Relaxed structures from a DFT study of Al on Si's site next to As on Si's site in Si (Fd-3m)

They can include metastable forms and reference structures, such as a clean host or a free molecule. Learned potentials proposed many of the starting structures, and made any amorphous part.

A periodic cell (AlAsSi254), relaxed in HSE06:
256
Lattice="-10.8781 10.8781 10.8781 10.8781 -10.8781 10.8781 10.8781 10.8781 -10.8781" pbc="T T T"
Si 9.518 9.519 -9.519
Si 10.882 8.164 -8.159
Si 8.158 10.877 -8.158
Si 9.526 6.808 -6.798
Si 6.799 9.518 -6.798
Si 6.797 14.956 -6.799
Si 5.44 5.441 -5.436
Si 10.878 5.44 -5.439
Si 8.161 8.16 -5.437
Si 4.077 4.092 -4.067
Si 9.52 4.081 -4.077
Si 6.799 6.801 -4.077
Si 12.238 6.8 -4.08
Si 4.078 9.518 -4.079
Si 9.519 9.521 -4.076
Si 6.789 12.238 -4.088
Si 5.44 2.723 -2.717
Si 10.878 2.719 -2.718
Si 2.72 5.448 -2.71
Si 8.159 5.441 -2.718
Si 13.594 5.429 -2.729
Si 5.438 8.16 -2.718
Si 10.881 8.157 -2.716
Si 2.72 10.878 -2.72
Si 8.144 10.88 -2.731
Si 5.438 13.6 -2.722
Si 2.717 16.305 -2.706
Si 4.079 1.36 -1.361
Si 9.526 1.36 -1.35
Si 14.957 1.358 -1.36
Si 1.36 4.078 -1.362
Si 6.799 4.081 -1.357
Si 12.238 4.078 -1.358
Si 4.079 6.805 -1.354
Si 9.517 6.802 -1.357
Si 14.97 6.779 -1.38
Si 1.361 9.518 -1.36
Si 6.797 9.519 -1.36
Si 4.079 12.239 -1.36
Si 9.498 12.238 -1.378
Si 1.359 14.949 -1.35
Si 0 0 -0.001
Si 5.439 0.002 -0.001
Si 10.882 -0.001 0.005
Si 16.313 -0.001 0.004
Si 2.719 2.72 -0.001
Si 8.161 2.722 0.001
Si 13.597 2.717 0
Si 0.003 5.437 0
Si 5.438 5.441 0.002
Si 10.881 5.443 -0.001
Si 16.319 5.427 -0.002
Si 13.581 8.117 -0.042
Si 2.72 8.163 0.004
Si 8.158 8.162 0.004
Si 0.002 10.878 0
Si 5.439 10.88 0
Si 10.852 10.897 -0.013
Si 2.72 13.593 0.005
Si -0.003 16.314 0.001
Si 4.076 -1.357 1.359
Si 9.518 -1.36 1.361
Si 14.955 -1.361 1.362
Si 1.36 1.359 1.358
Si 6.799 1.36 1.36
Si 12.239 1.359 1.363
Si 17.677 1.358 1.36
Si -1.355 4.074 1.358
Si 4.078 4.079 1.359
Si 9.519 4.082 1.362
Si 14.957 4.074 1.36
Si 1.361 6.798 1.36
Si 6.797 6.799 1.361
Si 12.23 6.801 1.379
Si -1.355 9.519 1.36
Si 4.08 9.521 1.362
Si 9.52 9.52 1.362
Si 1.36 12.236 1.363
Si 6.8 12.238 1.36
Si -1.363 14.957 1.362
Si 4.08 14.957 1.361
Si 1.359 17.676 1.36
Si 5.434 -2.715 2.719
Si 10.878 -2.721 2.719
Si 16.317 -2.72 2.721
Si 2.718 0.001 2.718
Si 8.158 0 2.719
Si 13.596 -0.001 2.721
Si 0.002 2.717 2.72
Si 5.434 2.715 2.719
Si 10.877 2.719 2.72
Si 16.317 2.717 2.72
Si -2.71 5.429 2.723
Si 2.72 5.439 2.72
Si 8.144 5.427 2.721
Si 13.597 5.432 2.72
Si 10.852 8.145 2.738
Si 0.002 8.158 2.72
Si 5.439 8.159 2.721
Si -2.713 10.879 2.72
Si 2.72 10.879 2.721
Si 8.159 10.879 2.721
Si 0 13.598 2.72
Si 5.44 13.598 2.719
Si -2.708 16.331 2.721
Si 2.719 16.317 2.719
Si 4.079 -4.08 4.078
Si 14.957 -4.081 4.08
Si 1.361 -1.357 4.079
Si 6.799 -1.36 4.078
Si 12.238 -1.362 4.079
Si -1.361 1.36 4.079
Si 4.076 1.358 4.079
Si 9.517 1.359 4.08
Si 14.954 1.359 4.078
Si 1.359 4.08 4.079
Si 6.789 4.071 4.08
Si 12.233 4.078 4.084
Si -1.359 6.8 4.079
Si 4.079 6.798 4.08
Si 9.498 6.78 4.08
Si 14.938 6.8 4.087
Si -4.081 9.537 4.087
Si 1.36 9.522 4.078
Si 6.8 9.518 4.08
Si 12.198 9.465 4.119
Si -1.359 12.242 4.084
Si 4.081 12.238 4.079
Si -4.061 14.978 4.08
Si 1.36 14.958 4.08
Si 2.719 -2.72 5.437
Si 8.161 -2.72 5.436
Si 13.598 -2.721 5.439
Si -0.001 0 5.439
Si 5.439 0 5.436
Si 10.88 0.001 5.436
Si 16.312 -0.001 5.435
Si -2.721 2.719 5.438
Si 2.719 2.72 5.439
Si 8.157 2.719 5.439
Si 13.597 2.72 5.44
Si -5.438 5.443 5.436
Si 0 5.44 5.438
Si 5.438 5.436 5.441
Si 10.874 5.438 5.443
Si -2.724 8.157 5.436
Si 2.72 8.164 5.435
Si 8.156 8.157 5.442
Si 0 10.879 5.44
Si 5.44 10.878 5.439
Si -2.719 13.601 5.443
Si 2.718 13.595 5.437
Si 5.439 16.315 5.436
Si 13.579 8.145 5.465
Si -5.426 10.897 5.464
Si 10.867 10.863 5.45
Si 6.803 -4.084 6.793
Si 12.238 -4.082 6.798
Si 4.078 -1.359 6.794
Si 9.523 -1.362 6.794
Si 1.355 1.364 6.798
Si 6.797 1.359 6.798
Si 12.237 1.359 6.8
Si -1.362 4.081 6.797
Si 4.076 4.078 6.801
Si 9.516 4.077 6.801
Si 14.955 4.082 6.798
Si -4.083 6.802 6.8
Si 1.359 6.808 6.79
Si 6.796 6.798 6.801
Si 12.237 6.78 6.819
Si -1.363 9.521 6.798
Si 4.08 9.519 6.799
Si 9.505 9.521 6.811
Si -4.061 12.238 6.819
Si 1.36 12.238 6.8
Si 6.801 12.237 6.798
Si 4.081 14.952 6.794
Si 5.441 -2.722 8.147
Si 8.168 0.004 8.149
Si 2.717 5.453 8.147
Si 8.162 -5.443 8.155
Si 10.881 -2.72 8.156
Si 2.718 0.001 8.152
Si -0.004 2.723 8.158
Si 5.44 2.717 8.162
Si 10.878 2.719 8.16
Si -2.721 5.441 8.158
Si 8.157 5.438 8.16
Si -5.443 8.162 8.159
Si -0.003 8.16 8.156
Si 5.437 8.159 8.16
Si 10.874 8.157 8.161
Si -2.708 10.88 8.172
Si 2.719 10.877 8.159
Si 8.149 10.877 8.168
Si 5.439 13.594 8.156
Si 6.803 -6.805 9.514
Si 9.524 -4.084 9.514
Si 6.819 -1.373 9.498
Si 1.352 -1.341 9.52
Si 4.06 1.367 9.52
Si 9.519 1.359 9.52
Si -4.082 4.081 9.518
Si 1.359 4.099 9.5
Si 6.796 4.081 9.521
Si -6.8 6.799 9.52
Si -1.362 6.801 9.518
Si 4.078 6.8 9.518
Si 9.516 6.798 9.521
Si -9.519 9.518 9.517
Si -4.08 9.519 9.519
Si 1.359 9.518 9.518
Si 6.792 9.518 9.525
Si 5.481 0.016 10.836
Si 8.161 -8.162 10.878
Si 8.17 -2.722 10.876
Si -2.722 2.723 10.877
Si 2.7 2.745 10.865
Si 8.154 2.717 10.877
Si -5.441 5.441 10.879
Si -0.004 5.441 10.877
Si 5.435 5.439 10.882
Si -8.161 8.159 10.878
Si -2.722 8.16 10.879
Si 2.717 8.158 10.878
Si 8.156 8.159 10.88
Si 6.819 -4.1 12.225
As 4.11 -1.39 12.207
Si 1.32 1.399 12.185
Si -1.373 4.092 12.24
Si 4.077 4.078 12.24
Si -4.086 6.805 12.238
Si 1.359 6.798 12.238
Si 6.798 6.8 12.239
Si 6.797 1.367 12.257
Si 5.481 -2.762 13.614
Al 2.679 0.04 13.638
Si -0.011 2.73 13.583
Si 5.452 2.745 13.616
Si -2.729 5.448 13.596
Si 2.718 5.438 13.599
Si -1.351 1.357 14.955
Si 4.132 1.399 14.997
Si -4.077 4.078 14.957
Si 1.362 4.07 14.955
Si -1.359 6.796 14.957
Si -2.715 2.715 16.313
Si 2.734 2.73 16.328
Si 0.004 5.434 16.313
Si 4.077 -1.358 17.675
Si 1.362 1.357 17.668
Si -1.357 4.076 17.674
Si 2.718 0.001 19.036
Si 0.004 2.715 19.032
Si -1.359 1.359 20.394

A periodic cell (AlAsSi254), relaxed in DD-r2SCAN (8.5% exact exchange):
256
Lattice="-10.8755 10.8755 10.8755 10.8755 -10.8755 10.8755 10.8755 10.8755 -10.8755" pbc="T T T"
Si 9.515 9.517 -9.516
Si 10.879 8.161 -8.157
Si 8.156 10.874 -8.156
Si 9.523 6.806 -6.796
Si 6.797 9.515 -6.796
Si 5.438 5.44 -5.434
Si 10.875 5.439 -5.437
Si 8.158 8.157 -5.435
Si 8.154 13.594 -5.438
Si 4.075 4.091 -4.066
Si 9.517 4.08 -4.076
Si 6.797 6.8 -4.076
Si 12.234 6.798 -4.079
Si 4.077 9.515 -4.078
Si 9.516 9.518 -4.076
Si 6.787 12.235 -4.086
Si 5.438 2.722 -2.717
Si 10.875 2.719 -2.717
Si 2.719 5.447 -2.71
Si 8.156 5.439 -2.717
Si 13.59 5.428 -2.728
Si 5.436 8.158 -2.717
Si 10.877 8.155 -2.715
Si 2.719 10.876 -2.719
Si 8.142 10.877 -2.73
Si 5.436 13.596 -2.721
Si 2.716 16.302 -2.705
Si 4.078 1.36 -1.36
Si 9.523 1.36 -1.35
Si 14.953 1.358 -1.359
Si 6.797 4.08 -1.357
Si 12.234 4.077 -1.358
Si 17.676 4.073 -1.364
Si 4.077 6.803 -1.353
Si 9.514 6.8 -1.356
Si 14.965 6.777 -1.379
Si 1.36 9.516 -1.359
Si 6.795 9.517 -1.359
Si 4.078 12.236 -1.36
Si 9.496 12.235 -1.377
Si 1.358 14.945 -1.35
Si 4.077 17.672 -1.358
Si -0.001 -0.001 -0.001
Si 5.437 0.001 -0.001
Si 10.879 -0.001 0.005
Si 16.308 -0.001 0.005
Si 2.718 2.719 -0.001
Si 8.158 2.721 0.001
Si 13.593 2.716 0
Si 19.033 2.715 0
Si 0.002 5.435 0
Si 5.436 5.439 0.002
Si 10.877 5.441 -0.001
Si 16.314 5.426 -0.002
Si 13.577 8.115 -0.042
Si 2.719 8.161 0.005
Si 8.156 8.16 0.004
Si 0.002 10.876 0
Si 5.438 10.877 0
Si 10.85 10.894 -0.013
Si 2.719 13.59 0.005
Si -0.003 16.31 0.001
Si 2.716 19.032 -0.001
Si 4.075 -1.357 1.358
Si 9.515 -1.36 1.361
Si 14.951 -1.361 1.362
Si 1.359 1.359 1.358
Si 6.797 1.36 1.36
Si 12.235 1.358 1.363
Si 17.672 1.358 1.36
Si -1.355 4.073 1.358
Si 4.077 4.078 1.359
Si 9.516 4.081 1.362
Si 14.952 4.073 1.36
Si 1.36 6.797 1.36
Si 6.795 6.797 1.361
Si 12.227 6.799 1.378
Si -1.355 9.516 1.36
Si 4.079 9.518 1.362
Si 9.517 9.518 1.361
Si 1.359 12.233 1.363
Si 6.797 12.235 1.36
Si -1.363 14.953 1.362
Si 4.078 14.953 1.36
Si 1.358 17.672 1.359
Si 5.433 -2.715 2.718
Si 10.874 -2.72 2.719
Si 16.312 -2.72 2.721
Si 2.717 0.001 2.718
Si 8.156 0 2.718
Si 13.592 -0.001 2.72
Si 0.002 2.716 2.72
Si 5.432 2.714 2.718
Si 10.874 2.719 2.72
Si 16.313 2.716 2.72
Si -2.71 5.428 2.723
Si 2.719 5.437 2.72
Si 8.142 5.426 2.721
Si 13.593 5.431 2.72
Si 10.85 8.144 2.738
Si 0.002 8.156 2.72
Si 5.437 8.157 2.721
Si -2.713 10.876 2.72
Si 2.719 10.876 2.72
Si 8.157 10.877 2.72
Si -0.001 13.595 2.72
Si 5.438 13.594 2.719
Si -2.708 16.327 2.721
Si 2.718 16.313 2.718
Si 4.078 -4.079 4.077
Si 14.953 -4.08 4.079
Si 1.36 -1.356 4.078
Si 6.797 -1.36 4.077
Si 12.234 -1.361 4.078
Si -1.361 1.359 4.078
Si 4.074 1.358 4.078
Si 9.514 1.359 4.079
Si 14.95 1.358 4.077
Si 1.358 4.079 4.078
Si 6.787 4.07 4.079
Si 12.23 4.077 4.083
Si 17.671 4.077 4.078
Si -1.359 6.798 4.078
Si 4.078 6.797 4.079
Si 9.495 6.779 4.079
Si 14.934 6.799 4.086
Si -4.081 9.534 4.086
Si 1.359 9.519 4.077
Si 6.797 9.516 4.079
Si 12.195 9.464 4.117
Si -1.359 12.239 4.083
Si 4.079 12.235 4.079
Si -4.061 14.973 4.079
Si 1.359 14.954 4.079
Si 2.718 -2.72 5.435
Si 8.158 -2.719 5.435
Si 13.594 -2.72 5.438
Si -0.001 0 5.438
Si 5.437 0 5.435
Si 10.877 0.001 5.436
Si 16.307 -0.001 5.434
Si 2.717 2.719 5.438
Si 8.154 2.718 5.438
Si 13.593 2.718 5.439
Si -0.001 5.439 5.437
Si 5.436 5.435 5.44
Si 10.871 5.437 5.442
Si -2.723 8.155 5.435
Si 2.719 8.161 5.434
Si 8.154 8.155 5.441
Si -0.001 10.876 5.438
Si 5.438 10.875 5.438
Si 10.864 10.861 5.449
Si -2.719 13.598 5.442
Si 2.717 13.592 5.436
Si 5.437 16.311 5.435
Si 13.575 8.143 5.463
Si -5.426 10.894 5.463
Si 6.801 -4.083 6.792
Si 12.235 -4.081 6.796
Si 4.077 -1.359 6.792
Si 9.52 -1.361 6.793
Si 1.354 1.363 6.796
Si 6.795 1.359 6.796
Si 12.234 1.359 6.798
Si -1.362 4.08 6.795
Si 4.075 4.077 6.8
Si 9.513 4.076 6.8
Si 14.95 4.08 6.797
Si -4.082 6.8 6.799
Si 1.358 6.806 6.789
Si 6.794 6.796 6.799
Si 12.234 6.779 6.817
Si -1.363 9.518 6.797
Si 4.078 9.517 6.797
Si 9.503 9.518 6.81
Si -4.061 12.235 6.817
Si 1.359 12.235 6.798
Si 6.799 12.234 6.796
Si 4.079 14.949 6.793
Si 5.439 -2.721 8.145
Si 8.165 0.004 8.147
Si 2.716 5.451 8.145
Si 8.159 -5.441 8.154
Si 10.878 -2.719 8.155
Si 2.717 0 8.15
Si -0.005 2.723 8.156
Si 5.438 2.716 8.16
Si 10.875 2.718 8.158
Si -2.721 5.439 8.156
Si 8.154 5.437 8.158
Si -5.442 8.16 8.157
Si -0.003 8.157 8.154
Si 5.435 8.157 8.159
Si 10.871 8.155 8.159
Si -2.708 10.877 8.17
Si 2.717 10.875 8.157
Si 8.147 10.874 8.166
Si 5.437 13.591 8.155
Si 12.235 -6.799 9.514
Si 9.521 -4.083 9.512
Si 6.816 -1.372 9.497
Si 1.351 -1.341 9.518
Si 4.059 1.366 9.518
Si 9.516 1.359 9.518
Si -4.082 4.08 9.516
Si 1.359 4.098 9.498
Si 6.794 4.08 9.519
Si -1.362 6.799 9.516
Si 4.076 6.798 9.516
Si 9.514 6.796 9.519
Si -4.079 9.517 9.517
Si 1.358 9.516 9.516
Si 6.79 9.516 9.522
Si 5.478 0.016 10.834
Si 8.167 -2.721 10.874
Si -2.722 2.722 10.874
Si 2.7 2.743 10.863
Si 8.152 2.716 10.875
Si -5.44 5.439 10.876
Si -0.004 5.44 10.874
Si 5.433 5.438 10.879
Si -2.722 8.158 10.876
Si 2.716 8.156 10.876
Si 8.154 8.157 10.877
Si 6.816 -4.098 12.223
As 4.107 -1.39 12.205
Si 1.32 1.398 12.183
Si -1.373 4.09 12.238
Si 4.076 4.076 12.237
Si -4.085 6.803 12.235
Si 1.358 6.796 12.235
Si 6.796 6.798 12.236
Si 6.794 1.366 12.254
Si 5.479 -2.761 13.611
Al 2.679 0.039 13.634
Si -0.012 2.729 13.58
Si 5.45 2.743 13.613
Si -2.729 5.447 13.593
Si 2.717 5.436 13.596
Si -1.352 1.356 14.951
Si 4.129 1.398 14.993
Si -4.077 4.077 14.953
Si 1.361 4.07 14.951
Si -1.359 6.795 14.953
Si 5.438 -5.435 16.311
Si -2.715 2.715 16.31
Si 2.732 2.729 16.324
Si 0.003 5.433 16.31
Si 4.076 -1.358 17.671
Si 1.361 1.357 17.665
Si -1.357 4.075 17.67
Si 2.717 0.001 19.031
Si 0.003 2.715 19.028
Si 1.358 -1.36 20.391
Si -1.359 1.358 20.39

A periodic cell (AlAsSi254), relaxed in r2SCAN:
256
Lattice="-10.8885 10.8885 10.8885 10.8885 -10.8885 10.8885 10.8885 10.8885 -10.8885" pbc="T T T"
Si 9.527 9.528 -9.528
Si 10.892 8.171 -8.167
Si 8.166 10.887 -8.166
Si 9.535 6.814 -6.805
Si 6.805 9.527 -6.804
Si 5.445 5.446 -5.441
Si 10.888 5.445 -5.444
Si 8.168 8.167 -5.442
Si 8.164 13.61 -5.445
Si 4.08 4.095 -4.071
Si 9.529 4.085 -4.081
Si 6.805 6.808 -4.081
Si 12.249 6.806 -4.084
Si 4.081 9.527 -4.083
Si 9.527 9.53 -4.081
Si 6.795 12.25 -4.091
Si 5.445 2.725 -2.72
Si 10.888 2.722 -2.72
Si 8.166 5.446 -2.72
Si 13.606 5.434 -2.732
Si 2.722 5.453 -2.713
Si 5.443 8.168 -2.72
Si 10.89 8.165 -2.718
Si 2.722 10.889 -2.722
Si 8.152 10.89 -2.733
Si 5.442 13.612 -2.724
Si 2.719 16.321 -2.708
Si 4.082 1.361 -1.362
Si 9.535 1.361 -1.352
Si 14.971 1.359 -1.361
Si 6.805 4.085 -1.358
Si 12.249 4.082 -1.359
Si 17.697 4.077 -1.365
Si 4.082 6.811 -1.355
Si 9.525 6.808 -1.358
Si 14.983 6.785 -1.381
Si 1.362 9.527 -1.361
Si 6.803 9.528 -1.361
Si 9.507 12.249 -1.379
Si 4.083 12.25 -1.361
Si 1.36 14.963 -1.352
Si 4.081 17.693 -1.36
Si -0.001 0 -0.001
Si 5.443 0.001 -0.001
Si 10.892 -0.001 0.005
Si 16.327 -0.001 0.005
Si 2.721 2.722 -0.001
Si 8.168 2.724 0.001
Si 13.609 2.719 0
Si 19.056 2.719 0
Si 0.002 5.442 0
Si 5.443 5.446 0.002
Si 10.89 5.447 -0.001
Si 16.334 5.433 -0.002
Si 13.592 8.123 -0.042
Si 2.722 8.17 0.005
Si 8.165 8.17 0.004
Si 0.002 10.889 0
Si 5.444 10.89 0.001
Si 10.863 10.907 -0.013
Si 2.722 13.606 0.005
Si -0.003 16.33 0.001
Si 2.72 19.055 0
Si 4.08 -1.359 1.36
Si 9.527 -1.362 1.362
Si 14.968 -1.363 1.364
Si 1.36 1.361 1.36
Si 6.805 1.362 1.361
Si 12.25 1.36 1.365
Si 17.693 1.359 1.361
Si -1.357 4.078 1.36
Si 4.081 4.083 1.361
Si 9.527 4.085 1.364
Si 14.97 4.078 1.362
Si 1.361 6.805 1.361
Si 6.803 6.805 1.362
Si 12.241 6.806 1.38
Si -1.357 9.528 1.362
Si 4.084 9.53 1.364
Si 9.528 9.529 1.363
Si 1.361 12.248 1.365
Si 6.806 12.25 1.361
Si -1.364 14.971 1.364
Si 4.083 14.971 1.362
Si 1.359 17.693 1.361
Si 5.439 -2.718 2.721
Si 10.887 -2.723 2.722
Si 16.332 -2.723 2.724
Si 2.72 0.001 2.721
Si 8.166 0 2.722
Si 13.609 -0.001 2.723
Si 0.002 2.719 2.723
Si 5.438 2.718 2.721
Si 10.887 2.722 2.723
Si 16.332 2.719 2.723
Si -2.713 5.434 2.726
Si 2.722 5.444 2.723
Si 8.152 5.433 2.724
Si 13.609 5.438 2.723
Si 0.002 8.166 2.723
Si 5.444 8.166 2.724
Si 10.863 8.153 2.741
Si -2.717 10.889 2.723
Si 2.722 10.889 2.724
Si 8.167 10.889 2.724
Si -0.001 13.611 2.723
Si 5.444 13.61 2.722
Si -2.712 16.346 2.724
Si 2.721 16.332 2.722
Si 4.082 -4.084 4.082
Si 14.971 -4.085 4.084
Si 1.362 -1.358 4.083
Si 6.805 -1.362 4.082
Si 12.249 -1.363 4.083
Si -1.363 1.361 4.083
Si 4.079 1.359 4.083
Si 9.526 1.361 4.084
Si 14.968 1.36 4.082
Si 1.36 4.084 4.083
Si 6.795 4.075 4.084
Si 12.244 4.082 4.088
Si 17.692 4.082 4.083
Si -1.361 6.806 4.083
Si 4.082 6.805 4.084
Si 9.507 6.787 4.083
Si 14.952 6.806 4.091
Si -4.086 9.546 4.091
Si 1.361 9.53 4.082
Si 6.806 9.527 4.084
Si 12.21 9.475 4.122
Si 4.084 12.249 4.083
Si -1.361 12.254 4.088
Si -4.066 14.991 4.083
Si 1.361 14.972 4.084
Si 2.721 -2.723 5.442
Si 8.168 -2.723 5.441
Si 13.61 -2.723 5.445
Si -0.001 0 5.445
Si 5.444 0 5.442
Si 10.89 0.001 5.442
Si 16.327 -0.001 5.44
Si 2.721 2.722 5.445
Si 8.164 2.721 5.444
Si 13.609 2.722 5.445
Si -5.444 5.447 5.442
Si -0.001 5.445 5.444
Si 5.442 5.441 5.447
Si 10.884 5.443 5.448
Si -2.726 8.165 5.442
Si 2.722 8.171 5.44
Si 8.163 8.165 5.448
Si -0.001 10.889 5.445
Si 5.444 10.888 5.445
Si -2.722 13.614 5.448
Si 2.72 13.608 5.442
Si 5.444 16.33 5.441
Si 13.591 8.153 5.469
Si -5.432 10.907 5.469
Si 10.877 10.874 5.455
Si 6.809 -4.088 6.8
Si 12.249 -4.086 6.804
Si 4.082 -1.361 6.8
Si 9.532 -1.363 6.8
Si 1.356 1.365 6.804
Si 6.803 1.361 6.804
Si 12.248 1.361 6.806
Si -1.364 4.085 6.803
Si 4.08 4.082 6.808
Si 9.524 4.081 6.808
Si 14.968 4.085 6.805
Si -4.087 6.808 6.807
Si 1.36 6.814 6.797
Si 6.802 6.804 6.807
Si 12.249 6.787 6.825
Si -1.364 9.53 6.805
Si 4.083 9.528 6.805
Si 9.514 9.53 6.818
Si -4.066 12.249 6.825
Si 1.36 12.249 6.806
Si 6.807 12.249 6.804
Si 4.084 14.966 6.801
Si 8.169 -5.448 8.163
Si 5.445 -2.724 8.155
Si 10.891 -2.723 8.164
Si 2.721 0 8.16
Si 8.175 0.004 8.157
Si -0.005 2.726 8.166
Si 5.445 2.719 8.17
Si 10.888 2.721 8.168
Si -2.724 5.445 8.166
Si 8.164 5.444 8.168
Si 2.719 5.458 8.155
Si -5.449 8.17 8.167
Si -0.003 8.167 8.164
Si 5.442 8.167 8.168
Si 10.884 8.165 8.169
Si -2.712 10.89 8.18
Si 2.721 10.888 8.167
Si 8.156 10.887 8.176
Si 5.444 13.607 8.164
Si 12.249 -6.807 9.525
Si 9.532 -4.088 9.523
Si 6.824 -1.373 9.508
Si 1.353 -1.343 9.529
Si 4.064 1.368 9.529
Si 9.528 1.36 9.529
Si -4.086 4.084 9.527
Si 1.36 4.103 9.509
Si 6.802 4.084 9.53
Si -1.364 6.807 9.527
Si 4.081 6.806 9.528
Si 9.525 6.804 9.53
Si -4.084 9.528 9.529
Si 1.359 9.527 9.527
Si 6.798 9.528 9.534
Si 5.486 0.017 10.846
Si 8.177 -2.724 10.887
Si -2.725 2.725 10.887
Si 2.703 2.746 10.876
Si 8.162 2.719 10.888
Si -5.447 5.446 10.889
Si -0.004 5.446 10.887
Si 5.44 5.444 10.892
Si -2.725 8.168 10.889
Si 2.72 8.165 10.889
Si 8.164 8.167 10.89
Si 6.824 -4.103 12.238
As 4.111 -1.39 12.221
Si 1.321 1.4 12.198
Si 1.359 6.804 12.25
Si 6.803 1.368 12.268
Si -1.374 4.095 12.252
Si 4.081 4.081 12.251
Si -4.09 6.811 12.25
Si 6.805 6.806 12.251
Si 5.486 -2.765 13.628
Si -0.012 2.733 13.596
Si 5.456 2.746 13.629
Si 2.72 5.443 13.612
Si -2.732 5.453 13.609
Al 2.681 0.04 13.651
Si -1.353 1.358 14.969
Si 4.134 1.4 15.011
Si -4.082 4.082 14.971
Si 1.363 4.074 14.969
Si -1.361 6.803 14.971
Si -2.718 2.718 16.329
Si 2.736 2.733 16.344
Si 0.003 5.439 16.329
Si 4.081 -1.36 17.692
Si 1.363 1.358 17.686
Si -1.359 4.08 17.691
Si 2.72 0.001 19.054
Si 0.003 2.718 19.051
Si 1.36 -1.361 20.415
Si -1.361 1.36 20.414
